Relaxed structures from a DFT study of Zr on N's site in free-standing monolayer ZrNCl (β)

They can include metastable forms and reference structures, such as a clean host or a free molecule. Learned potentials proposed many of the starting structures, and made any amorphous part.

A slab (Cl54N53Zr55, charge -2, net moment 3 μB), relaxed in HSE06:
162
Lattice="16.2183 9.3637 0 -16.2183 9.3637 0 0 0 22" pbc="T T F"
Cl -0.093 2.135 7.719
Cl -12.52 11.492 7.737
Cl 1.808 17.581 7.737
Cl -3.555 2.056 7.833
Cl 5.351 5.15 7.844
Cl -9.013 5.23 7.781
Cl -5.38 5.187 7.771
Cl -1.756 5.172 7.833
Cl -7.234 8.312 7.781
Cl -3.597 8.316 7.756
Cl 0.022 8.32 7.774
Cl 3.584 8.312 7.775
Cl 7.194 8.304 7.755
Cl 10.826 8.306 7.774
Cl -9.07 11.405 7.842
Cl -5.424 11.438 7.756
Cl 9.02 11.442 7.756
Cl -1.793 11.467 7.755
Cl 1.809 11.499 7.766
Cl 5.403 11.463 7.756
Cl -7.252 14.533 7.766
Cl -3.604 14.589 7.775
Cl 0.018 14.639 7.844
Cl 3.608 14.637 7.842
Cl 1.801 5.041 7.923
Cl -10.954 8.405 7.94
Cl 14.556 8.405 7.923
Zr 1.791 1.046 9.102
Zr -7.186 4.15 9.59
Zr -3.579 4.147 9.618
Zr -5.385 7.269 9.59
Zr -1.797 7.299 9.6
Zr 1.803 7.287 9.648
Zr 5.4 7.287 9.603
Zr 8.986 7.26 9.585
Zr 12.611 7.28 9.648
Zr -7.199 10.395 9.599
Zr -3.599 10.408 9.575
Zr 0.008 10.437 9.585
Zr 3.602 10.428 9.584
Zr 7.207 10.397 9.575
Zr 10.801 10.392 9.6
Zr -9.039 13.5 9.624
Zr -5.428 13.515 9.584
Zr -1.808 13.528 9.603
Zr 5.419 13.523 9.599
Zr 1.81 13.563 9.624
Zr -9.002 7.278 9.655
Zr 0.038 4.17 9.759
Zr 3.552 4.16 9.764
Zr -12.596 7.329 9.775
Zr -10.843 10.365 9.775
Zr 14.428 10.367 9.759
Zr -0.025 16.693 9.764
N -5.388 3.113 10.035
N -7.174 6.223 10.034
N -3.587 6.231 10.035
N 7.186 6.215 10.037
N 10.767 6.215 10.021
N -0.018 6.294 10.048
N -5.388 9.349 10.019
N 8.99 9.34 10.014
N -1.792 9.393 10.014
N 1.803 9.417 10.021
N 5.398 9.383 10.016
N 12.56 9.354 10.048
N -7.228 12.47 10.038
N -3.625 12.482 10.016
N 0.013 12.518 10.037
N 3.607 12.51 10.038
N 7.23 12.476 10.019
N -1.783 3.11 10.105
N 3.62 6.288 10.051
N -8.964 9.352 10.073
N -10.837 12.452 10.124
N -1.833 15.57 10.051
N 1.818 15.644 10.124
N 5.44 15.572 10.073
N 0.263 0.157 10.346
N 1.798 2.815 10.346
N -12.894 9.525 10.362
N -5.376 7.281 11.743
N 8.969 7.277 11.738
N -3.6 10.407 11.73
N -0.016 10.443 11.738
N 3.625 10.434 11.739
N 7.208 10.399 11.73
N -5.421 13.493 11.739
N 9.026 13.5 11.743
N -3.637 4.181 11.77
N -8.918 7.23 11.795
N -1.815 7.329 11.752
N 5.416 7.319 11.755
N 1.805 7.434 11.78
N -7.153 10.396 11.758
N 10.766 10.392 11.752
N -8.982 13.533 11.776
N -1.828 13.498 11.755
N 1.81 13.497 11.776
N 5.441 13.481 11.758
N -3.733 16.568 11.78
Zr 1.77 1.059 11.852
N -0.15 4.293 11.857
N 3.753 4.275 11.866
N -10.636 10.426 11.885
N 14.228 10.468 11.857
N -0.024 16.461 11.866
N 3.673 16.483 11.885
Zr -1.866 3.158 12.247
Zr -7.144 6.205 12.195
Zr 10.737 6.2 12.189
Zr -3.584 6.257 12.194
Zr 0.027 6.344 12.208
Zr 3.573 6.338 12.211
Zr 7.187 6.252 12.195
Zr -8.891 9.317 12.224
Zr 8.987 9.349 12.177
Zr 12.539 9.29 12.208
Zr -5.366 9.355 12.182
Zr -1.801 9.391 12.177
Zr 5.41 9.381 12.179
Zr 1.801 9.45 12.189
Zr -7.197 12.471 12.199
Zr -3.617 12.473 12.179
Zr -0.019 12.499 12.195
Zr 3.622 12.482 12.199
Zr 7.236 12.455 12.182
Zr 10.81 12.461 12.194
Zr 5.506 15.526 12.224
Zr -1.901 15.585 12.211
Zr -10.75 12.512 12.257
Zr 1.809 15.538 12.257
Zr 1.801 3.734 12.376
Zr -12.116 9.076 12.431
Zr 15.687 9.058 12.376
Cl 0.132 2.005 13.848
Cl -14.411 8.504 13.861
Cl -12.768 11.349 13.862
Cl -5.408 5.203 14.023
Cl -7.12 8.31 14.032
Cl -3.6 8.346 14.013
Cl 7.205 8.34 14.013
Cl 10.728 8.308 14.022
Cl -0.029 8.404 14.022
Cl 3.636 8.398 14.023
Cl -5.383 11.431 14.015
Cl -1.818 11.439 14.013
Cl 5.429 11.432 14.015
Cl 8.992 11.43 14.013
Cl 1.807 11.453 14.028
Cl -3.653 14.501 14.023
Cl 7.263 14.496 14.032
Cl -7.213 14.557 14.027
Cl 5.464 5.241 14.084
Cl -1.861 5.259 14.079
Cl -8.928 11.454 14.085
Cl 12.536 11.467 14.079
Cl -0.005 14.496 14.084
Cl 3.637 14.49 14.085
Cl 1.803 5.482 14.281
Cl -10.568 8.182 14.273
Cl 14.174 8.182 14.281

A slab (Cl54N53Zr55, net moment 1 μB), relaxed in r2SCAN+rVV10:
162
Lattice="16.2167 9.3627 0 -16.2167 9.3627 0 0 0 22" pbc="T T F"
Cl -0.018 2.104 6.849
Cl -3.598 2.082 6.891
Cl 3.628 2.096 6.858
Cl -5.41 5.201 6.89
Cl -1.792 5.203 6.897
Cl 1.826 5.164 6.948
Cl 5.373 5.197 6.946
Cl 8.997 5.205 6.901
Cl -10.856 8.342 6.922
Cl -7.221 8.325 6.895
Cl -3.605 8.328 6.89
Cl 0.015 8.313 6.912
Cl 3.598 8.274 6.945
Cl 7.19 8.318 6.912
Cl 10.815 8.328 6.893
Cl 14.449 8.341 6.906
Cl -5.413 11.449 6.897
Cl -1.795 11.445 6.902
Cl 1.808 11.422 6.916
Cl 5.391 11.421 6.92
Cl 8.999 11.442 6.9
Cl -9.034 11.452 6.914
Cl -3.596 14.571 6.892
Cl 0.008 14.564 6.904
Cl 3.598 14.562 6.918
Cl 7.19 14.561 6.9
Cl 1.809 17.652 6.85
Zr -14.422 10.384 8.537
Zr -1.801 1.045 8.703
Zr -3.613 4.163 8.693
Zr -0.01 4.167 8.708
Zr 7.212 4.17 8.717
Zr -9.013 7.271 8.706
Zr -5.413 7.285 8.697
Zr -1.818 7.296 8.695
Zr 1.799 7.265 8.745
Zr 5.406 7.267 8.747
Zr 9.017 7.296 8.698
Zr -10.817 10.393 8.713
Zr -7.216 10.406 8.707
Zr -3.609 10.407 8.701
Zr 0.004 10.4 8.717
Zr 3.599 10.39 8.735
Zr 7.2 10.395 8.718
Zr 10.814 10.409 8.699
Zr -5.401 13.529 8.701
Zr -1.8 13.525 8.705
Zr 1.803 13.514 8.716
Zr 5.4 13.52 8.718
Zr 8.999 13.52 8.702
Zr -3.599 16.643 8.7
Zr 0.007 16.644 8.707
Zr 3.593 16.648 8.73
Zr 3.593 4.136 8.78
N -5.411 3.126 9.148
N -1.794 3.123 9.143
N -7.206 6.238 9.15
N -3.611 6.238 9.144
N 10.812 6.249 9.148
N 12.621 9.362 9.147
N 0.061 0.04 9.169
N 1.818 3.019 9.174
N 5.363 3.122 9.162
N -0.019 6.248 9.155
N 3.606 6.199 9.233
N 7.219 6.248 9.161
N -9.016 9.35 9.153
N 1.799 9.336 9.186
N 5.396 9.343 9.187
N -12.686 9.421 9.204
N -5.415 9.368 9.151
N -1.801 9.373 9.155
N 9.014 9.374 9.156
N -7.206 12.492 9.154
N -3.602 12.484 9.152
N -0.001 12.483 9.163
N 3.603 12.474 9.173
N 7.199 12.474 9.163
N -1.789 15.611 9.151
N 1.797 15.605 9.16
N 5.391 15.609 9.16
N -3.602 4.166 10.86
N -0.029 4.188 10.867
N 7.231 4.197 10.883
N -12.605 7.287 10.874
N -9.005 7.273 10.872
N -5.415 7.28 10.864
N -1.818 7.291 10.865
N 1.783 7.268 10.919
N 5.409 7.255 10.927
N 9.033 7.291 10.868
N 12.619 7.29 10.865
N -10.803 10.345 10.879
N -7.206 10.403 10.875
N -3.61 10.414 10.87
N -0.007 10.403 10.884
N 3.603 10.393 10.899
N 7.206 10.404 10.885
N 10.813 10.405 10.868
N 14.423 10.392 10.863
N -5.407 13.527 10.868
N -1.796 13.525 10.873
N 1.802 13.541 10.881
N 5.397 13.522 10.884
N 9.012 13.515 10.87
N -0.013 16.654 10.866
N 3.568 4.127 11.171
Zr -5.405 3.12 11.316
Zr -1.817 3.124 11.306
Zr 1.723 3.057 11.257
Zr -10.814 6.242 11.329
Zr -7.208 6.232 11.319
Zr -3.618 6.247 11.311
Zr -0.048 6.254 11.311
Zr 7.252 6.257 11.314
Zr -8.99 9.336 11.325
Zr -12.596 9.387 11.314
Zr -5.406 9.363 11.318
Zr -1.816 9.373 11.324
Zr 1.79 9.369 11.346
Zr 5.411 9.36 11.348
Zr 9.015 9.371 11.324
Zr 12.611 9.364 11.316
Zr -10.742 12.407 11.294
Zr -7.199 12.489 11.321
Zr -3.604 12.491 11.32
Zr 0.001 12.49 11.328
Zr 3.598 12.485 11.335
Zr 7.205 12.486 11.329
Zr -5.392 15.607 11.317
Zr -1.808 15.603 11.321
Zr 1.808 15.619 11.321
Zr -0.021 18.707 11.292
Zr 3.591 6.27 11.356
Cl 0.112 2.019 13.072
Cl -3.577 2.082 13.125
Cl -9.006 5.201 13.135
Cl -5.399 5.198 13.123
Cl -1.8 5.188 13.132
Cl 9.016 5.21 13.139
Cl -10.818 8.329 13.134
Cl -7.203 8.317 13.132
Cl -3.61 8.321 13.128
Cl -0.023 8.315 13.143
Cl 7.222 8.314 13.148
Cl 10.822 8.328 13.127
Cl 14.419 8.33 13.126
Cl -14.406 8.481 13.06
Cl -9.035 11.443 13.145
Cl -5.41 11.448 13.129
Cl 5.406 11.445 13.144
Cl 9.02 11.444 13.131
Cl -1.808 11.452 13.132
Cl 1.793 11.452 13.145
Cl -3.602 14.571 13.131
Cl 0.005 14.596 13.13
Cl 3.591 14.591 13.138
Cl 3.595 8.323 13.167
Cl 1.758 5.24 13.401
Cl 5.399 5.229 13.401
Zr 3.567 3.418 13.547
Cl -12.595 11.065 15.151

A slab (Cl54N53Zr55, net moment 1 μB), relaxed in HSE06:
162
Lattice="16.2183 9.3637 0 -16.2183 9.3637 0 0 0 22" pbc="T T F"
Cl -3.597 2.082 6.837
Cl -0.009 2.103 6.802
Cl 3.625 2.093 6.814
Cl -5.41 5.2 6.835
Cl -1.789 5.202 6.844
Cl 8.998 5.205 6.849
Cl -7.22 8.324 6.841
Cl -3.602 8.328 6.836
Cl 10.816 8.328 6.838
Cl -1.792 11.445 6.848
Cl 9 11.442 6.847
Cl -5.412 11.45 6.843
Cl -3.595 14.571 6.838
Cl 7.191 14.562 6.847
Cl 1.813 17.659 6.805
Cl 1.829 5.163 6.901
Cl 5.374 5.195 6.897
Cl -10.857 8.343 6.872
Cl 0.017 8.313 6.859
Cl 3.6 8.273 6.893
Cl 7.191 8.317 6.859
Cl 1.81 11.42 6.865
Cl 5.393 11.42 6.868
Cl -9.036 11.454 6.863
Cl 0.012 14.564 6.852
Cl 3.6 14.562 6.867
Cl -1.767 17.704 6.852
Zr -14.423 10.386 8.496
Zr -1.799 1.045 8.646
Zr -3.613 4.163 8.635
Zr -5.412 7.285 8.64
Zr -1.817 7.296 8.637
Zr 9.02 7.295 8.641
Zr -3.607 10.408 8.644
Zr 10.816 10.408 8.642
Zr -5.401 13.529 8.644
Zr -1.797 13.526 8.648
Zr 9.001 13.521 8.645
Zr -3.598 16.644 8.642
Zr 3.599 4.135 8.733
Zr -0.009 4.165 8.655
Zr 7.212 4.168 8.663
Zr -12.624 7.288 8.68
Zr -9.014 7.272 8.651
Zr 1.8 7.265 8.689
Zr 5.409 7.266 8.692
Zr -10.816 10.394 8.66
Zr -7.214 10.406 8.65
Zr 0.006 10.399 8.661
Zr 3.601 10.39 8.681
Zr 7.201 10.395 8.661
Zr 1.805 13.515 8.662
Zr 5.401 13.521 8.663
Zr 0.01 16.643 8.653
N 0.055 0.033 9.105
N 1.826 3.024 9.118
N -5.412 3.124 9.083
N -1.795 3.125 9.078
N 5.362 3.117 9.104
N -7.207 6.239 9.086
N -3.609 6.239 9.079
N -0.018 6.247 9.092
N 7.222 6.248 9.099
N 10.814 6.247 9.083
N -9.01 9.35 9.089
N 1.803 9.335 9.124
N 5.397 9.341 9.125
N -12.683 9.424 9.146
N -5.413 9.366 9.085
N -1.8 9.374 9.091
N 9.015 9.375 9.092
N 12.624 9.362 9.081
N -7.207 12.493 9.09
N -3.599 12.485 9.088
N 0.001 12.481 9.1
N 3.604 12.475 9.111
N 7.201 12.475 9.099
N -1.79 15.613 9.087
N 1.803 15.605 9.099
N 5.392 15.609 9.099
N 3.607 6.204 9.172
N -3.6 4.166 10.786
N -0.032 4.19 10.796
N 7.235 4.195 10.812
N -12.606 7.285 10.806
N -9.003 7.272 10.8
N -5.415 7.281 10.79
N -1.82 7.289 10.791
N 1.785 7.265 10.849
N 9.034 7.29 10.794
N 12.623 7.289 10.791
N -10.797 10.345 10.809
N -7.203 10.402 10.8
N -3.606 10.414 10.795
N -0.006 10.404 10.812
N 3.604 10.391 10.828
N 7.209 10.404 10.812
N 10.814 10.407 10.793
N 14.422 10.39 10.788
N -5.406 13.529 10.795
N -1.795 13.524 10.8
N 1.805 13.541 10.81
N 5.397 13.523 10.813
N 9.013 13.515 10.796
N -0.013 16.654 10.795
N 5.412 7.257 10.856
N 3.571 4.133 11.102
Zr -5.404 3.12 11.234
Zr -1.815 3.123 11.226
Zr 1.729 3.066 11.191
Zr -7.207 6.231 11.238
Zr -3.619 6.246 11.23
Zr -0.049 6.255 11.23
Zr 7.255 6.255 11.234
Zr -8.988 9.336 11.245
Zr -12.587 9.392 11.245
Zr -5.404 9.364 11.236
Zr -1.814 9.373 11.243
Zr 9.018 9.37 11.243
Zr 12.612 9.363 11.234
Zr -10.747 12.407 11.228
Zr -7.197 12.489 11.241
Zr -3.603 12.491 11.239
Zr 0.003 12.49 11.248
Zr 7.207 12.487 11.249
Zr -5.391 15.608 11.236
Zr -1.806 15.603 11.241
Zr 1.809 15.621 11.244
Zr -0.025 18.708 11.215
Zr -10.813 6.243 11.252
Zr 3.595 6.27 11.278
Zr 1.791 9.368 11.268
Zr 5.415 9.361 11.269
Zr 3.6 12.484 11.257
Cl 0.109 2.014 12.987
Cl -3.577 2.082 13.04
Cl -5.399 5.197 13.039
Cl -1.802 5.189 13.048
Cl -7.2 8.317 13.047
Cl -3.609 8.322 13.043
Cl 10.824 8.328 13.043
Cl 14.418 8.329 13.043
Cl -14.407 8.491 12.979
Cl -5.407 11.449 13.045
Cl 9.023 11.444 13.046
Cl -1.807 11.451 13.047
Cl -3.601 14.571 13.046
Cl 0.006 14.596 13.049
Cl -9.005 5.199 13.052
Cl 9.02 5.212 13.055
Cl -10.814 8.327 13.054
Cl -0.023 8.314 13.06
Cl 3.596 8.321 13.084
Cl 7.226 8.314 13.064
Cl -9.026 11.442 13.062
Cl 5.409 11.444 13.062
Cl 1.794 11.451 13.063
Cl 3.593 14.59 13.057
Cl 1.758 5.221 13.332
Cl 5.398 5.223 13.336
Zr 3.573 3.425 13.488
Cl -12.6 11.182 15.198

A slab (Cl54N53Zr55, net moment 1 μB), relaxed in HSE06:
162
Lattice="16.2183 9.3637 0 -16.2183 9.3637 0 0 0 22" pbc="T T F"
Cl -0.081 2.123 7.741
Cl -12.533 11.487 7.741
Cl 1.802 17.589 7.741
Cl -3.541 2.047 7.844
Cl -9.005 5.219 7.79
Cl -5.362 5.173 7.784
Cl -1.744 5.158 7.844
Cl 5.348 5.158 7.844
Cl -7.223 8.305 7.79
Cl -3.585 8.304 7.777
Cl 0.02 8.313 7.79
Cl 3.583 8.313 7.79
Cl 7.189 8.304 7.777
Cl 10.827 8.305 7.79
Cl -9.073 11.41 7.844
Cl -5.429 11.432 7.777
Cl 9.033 11.432 7.777
Cl -1.798 11.465 7.777
Cl 1.802 11.491 7.784
Cl 5.402 11.465 7.777
Cl -7.252 14.536 7.784
Cl -3.609 14.582 7.79
Cl 0.006 14.631 7.844
Cl 3.598 14.631 7.844
Cl 1.802 5.032 7.92
Cl -10.957 8.402 7.921
Cl -1.657 17.766 7.922
Zr -14.417 10.399 9.11
Zr -3.586 4.147 9.611
Zr -8.978 7.261 9.628
Zr -5.377 7.264 9.583
Zr -1.783 7.287 9.595
Zr 1.802 7.315 9.628
Zr 5.387 7.287 9.595
Zr 8.981 7.264 9.583
Zr -7.21 10.38 9.595
Zr -3.604 10.4 9.572
Zr -0.001 10.433 9.583
Zr 3.605 10.433 9.583
Zr 7.208 10.4 9.572
Zr 10.814 10.38 9.595
Zr -9.029 13.511 9.611
Zr -5.434 13.504 9.583
Zr -1.819 13.533 9.595
Zr 1.802 13.542 9.611
Zr 5.423 13.533 9.595
Zr 9.038 13.504 9.583
Zr -3.636 16.624 9.628
Zr 0.014 4.149 9.727
Zr 3.59 4.15 9.727
Zr -12.614 7.293 9.726
Zr -10.825 10.393 9.726
Zr 14.429 10.393 9.726
Zr 0 16.657 9.726
N -7.158 6.21 10.03
N -3.572 6.224 10.04
N 7.176 6.224 10.04
N -5.395 9.344 10.021
N 8.999 9.344 10.021
N -1.793 9.377 10.021
N 1.802 9.417 10.03
N 5.397 9.377 10.021
N -7.237 12.461 10.04
N -3.623 12.479 10.021
N -0.004 12.516 10.04
N 3.607 12.516 10.04
N 7.227 12.479 10.021
N 10.841 12.461 10.04
N -5.456 15.574 10.03
N -1.776 3.103 10.103
N -10.78 6.243 10.059
N 0.02 6.265 10.059
N 3.584 6.265 10.059
N -8.998 9.329 10.059
N 12.602 9.329 10.059
N -10.838 12.466 10.103
N -1.835 15.606 10.059
N 1.802 15.632 10.103
N 1.802 2.858 10.333
N -15.992 9.49 10.334
N -12.84 9.49 10.333
N -5.365 7.272 11.735
N -1.805 7.318 11.745
N 5.408 7.318 11.745
N 8.969 7.272 11.735
N -7.173 10.382 11.745
N -3.604 10.4 11.724
N -0.014 10.439 11.735
N 3.618 10.439 11.735
N 7.208 10.4 11.724
N 10.777 10.382 11.745
N -5.433 13.49 11.735
N -1.835 13.499 11.745
N 5.439 13.499 11.745
N 9.037 13.49 11.735
N -3.611 4.162 11.762
N -0.117 4.29 11.827
N 3.72 4.29 11.827
N -8.906 7.218 11.773
N 1.802 7.4 11.774
N -10.639 10.434 11.826
N 14.243 10.434 11.826
N -9.003 13.525 11.762
N 1.802 13.513 11.762
N -0.057 16.476 11.826
N 3.661 16.476 11.826
N -3.709 16.582 11.773
Zr -14.417 10.399 11.901
Zr -1.844 3.141 12.247
Zr -10.714 6.19 12.228
Zr -7.139 6.199 12.195
Zr -3.581 6.247 12.199
Zr 7.185 6.246 12.199
Zr 0.007 6.348 12.228
Zr 3.597 6.348 12.228
Zr -8.919 9.299 12.228
Zr -5.379 9.346 12.183
Zr 8.983 9.346 12.183
Zr 12.523 9.299 12.228
Zr -1.804 9.39 12.183
Zr 1.802 9.439 12.196
Zr 5.408 9.39 12.183
Zr -10.771 12.505 12.247
Zr -7.213 12.457 12.198
Zr -3.63 12.464 12.183
Zr -0.019 12.497 12.198
Zr 3.622 12.497 12.198
Zr 7.233 12.464 12.183
Zr 10.817 12.457 12.198
Zr -5.475 15.562 12.195
Zr -1.9 15.554 12.228
Zr 1.802 15.554 12.247
Zr 1.802 3.686 12.396
Zr -12.123 9.075 12.395
Zr -0.492 18.439 12.395
Cl 0.139 1.997 13.86
Cl -14.416 8.479 13.861
Cl -12.754 11.361 13.86
Cl -5.39 5.189 14.003
Cl -7.122 8.3 14.01
Cl -3.593 8.336 13.993
Cl 7.197 8.336 13.993
Cl 10.726 8.3 14.01
Cl -0.027 8.404 14.011
Cl 3.631 8.404 14.011
Cl -5.398 11.423 13.993
Cl -1.822 11.443 13.993
Cl 5.426 11.443 13.993
Cl 9.002 11.423 13.993
Cl 1.802 11.46 14.003
Cl -3.664 14.497 14.01
Cl 7.268 14.497 14.01
Cl -7.225 14.552 14.003
Cl -1.838 5.239 14.054
Cl 5.442 5.239 14.054
Cl -8.957 11.451 14.053
Cl 12.561 11.451 14.053
Cl -0.017 14.511 14.053
Cl 3.621 14.511 14.053
Cl 1.802 5.475 14.259
Cl -10.571 8.181 14.259
Cl -2.044 17.545 14.259

A slab (Cl54N53Zr55, charge -1), relaxed in HSE06:
162
Lattice="16.2183 9.3637 0 -16.2183 9.3637 0 0 0 22" pbc="T T F"
Cl -0.317 1.934 7.494
Cl -12.295 11.29 7.484
Cl 1.812 5.505 7.716
Cl 1.801 17.413 7.685
Cl -5.42 5.199 7.95
Cl -1.814 5.188 7.889
Cl 5.423 5.19 7.889
Cl -3.601 8.326 7.947
Cl 7.207 8.327 7.949
Cl -0.02 8.358 7.941
Cl 3.629 8.362 7.936
Cl -7.194 14.562 7.947
Cl -9.049 5.233 7.982
Cl -10.901 8.339 8.026
Cl -7.238 8.325 7.958
Cl 10.843 8.323 7.967
Cl -8.983 11.422 7.956
Cl 12.586 11.419 7.959
Cl -5.395 11.453 7.963
Cl -1.791 11.468 7.966
Cl 1.803 11.476 7.97
Cl 5.394 11.469 7.971
Cl 8.996 11.453 7.958
Cl -3.565 14.598 7.985
Cl 0.008 14.601 8.013
Cl 3.596 14.604 8.008
Cl -1.711 17.703 8.022
Zr 1.801 1.044 8.641
N 1.809 3.125 9.267
Zr 0.034 4.137 9.577
Zr 3.572 4.147 9.574
Zr -3.589 4.145 9.741
Zr -1.786 7.261 9.74
Zr 1.809 7.287 9.687
Zr 5.391 7.274 9.741
Zr -9.017 13.509 9.739
Zr -1.731 1.03 9.789
Zr -9.023 7.296 9.797
Zr -5.408 7.281 9.76
Zr 9.011 7.275 9.762
Zr 12.639 7.298 9.804
Zr -10.881 10.409 9.776
Zr -7.217 10.395 9.767
Zr -3.589 10.411 9.771
Zr -0.002 10.419 9.767
Zr 3.602 10.413 9.767
Zr 7.204 10.413 9.772
Zr 10.817 10.401 9.769
Zr -5.405 13.528 9.779
Zr 9.008 13.521 9.777
Zr -1.781 13.552 9.796
Zr 1.804 13.571 9.794
Zr 5.381 13.559 9.794
Zr -12.656 7.4 9.854
Zr 0.03 16.773 9.865
N -1.761 3.085 10.13
N 5.367 3.097 10.134
N 0.046 6.167 10.133
N 3.577 6.165 10.14
N -5.388 3.122 10.199
N -7.218 6.238 10.209
N -3.597 6.24 10.169
N 7.188 6.237 10.171
N -10.853 6.297 10.241
N -1.794 9.335 10.196
N -9.053 9.384 10.216
N -5.394 9.366 10.196
N 1.795 9.361 10.185
N 5.41 9.35 10.198
N 9.002 9.352 10.198
N 12.64 9.387 10.219
N -12.919 9.659 10.246
N -7.222 12.476 10.199
N -3.601 12.502 10.216
N 0.023 12.506 10.223
N 3.587 12.494 10.223
N 7.189 12.507 10.215
N -5.39 15.612 10.212
N -1.751 15.644 10.245
N 1.796 15.695 10.242
N 0.321 0.306 10.258
Zr 1.811 1.933 11.051
N 0.317 3.863 11.82
N 3.314 3.899 11.828
N -1.788 1.046 11.942
N -3.552 4.123 11.877
N 7.133 4.125 11.875
N -7.2 4.165 11.921
N -1.736 7.239 11.873
N 1.794 7.221 11.861
N 5.355 7.229 11.875
N -9.007 7.278 11.936
N -5.366 7.264 11.9
N 8.977 7.277 11.903
N 12.596 7.274 11.94
N -10.818 10.391 11.93
N -7.207 10.404 11.91
N -3.595 10.387 11.914
N 0.022 10.402 11.909
N 3.589 10.417 11.908
N 7.186 10.388 11.915
N 10.818 10.394 11.914
N -5.412 13.512 11.922
N 5.411 13.55 11.935
N -1.799 13.558 11.938
N 1.793 13.568 11.935
N -12.617 7.388 11.957
N 0.018 16.731 11.968
Zr 0.047 6.122 12.236
Zr 3.551 6.138 12.245
Zr -5.385 3.115 12.338
Zr -1.706 3.111 12.268
Zr 5.305 3.096 12.276
Zr -7.185 6.24 12.35
Zr -3.559 6.212 12.303
Zr 7.174 6.214 12.307
Zr -1.773 9.34 12.332
Zr 1.805 9.333 12.327
Zr 5.376 9.338 12.334
Zr -5.392 9.352 12.338
Zr 8.995 9.36 12.341
Zr -7.236 12.484 12.337
Zr 10.787 6.233 12.351
Zr -10.814 6.263 12.373
Zr -8.989 9.362 12.36
Zr 12.604 9.362 12.361
Zr -3.599 12.478 12.355
Zr -0.001 12.492 12.36
Zr 3.599 12.5 12.359
Zr 7.21 12.48 12.355
Zr -1.804 15.632 12.377
Zr 1.81 15.649 12.384
Zr -12.549 9.404 12.52
Zr 16.147 9.393 12.519
Zr 1.801 3.121 13.335
Cl -3.592 2.09 14.14
Cl -1.661 5.115 14.079
Cl 5.271 5.119 14.073
Cl -5.344 5.186 14.142
Cl 8.945 5.182 14.148
Cl -3.549 8.275 14.133
Cl 0.015 8.294 14.111
Cl 3.591 8.293 14.115
Cl 7.155 8.279 14.136
Cl -9.023 11.45 14.139
Cl -8.994 5.201 14.17
Cl -10.755 8.32 14.241
Cl -7.174 8.316 14.165
Cl 10.778 8.315 14.163
Cl 14.36 8.318 14.245
Cl -14.414 8.403 14.226
Cl -5.406 11.43 14.155
Cl -1.79 11.436 14.163
Cl 1.803 11.45 14.155
Cl 5.393 11.44 14.159
Cl 9.008 11.433 14.161
Cl -3.622 14.561 14.172
Cl 0.006 14.61 14.182
Cl 3.601 14.615 14.184
Cl 1.804 5.452 14.379
Cl -0.155 1.975 14.514
Cl -12.447 11.346 14.516
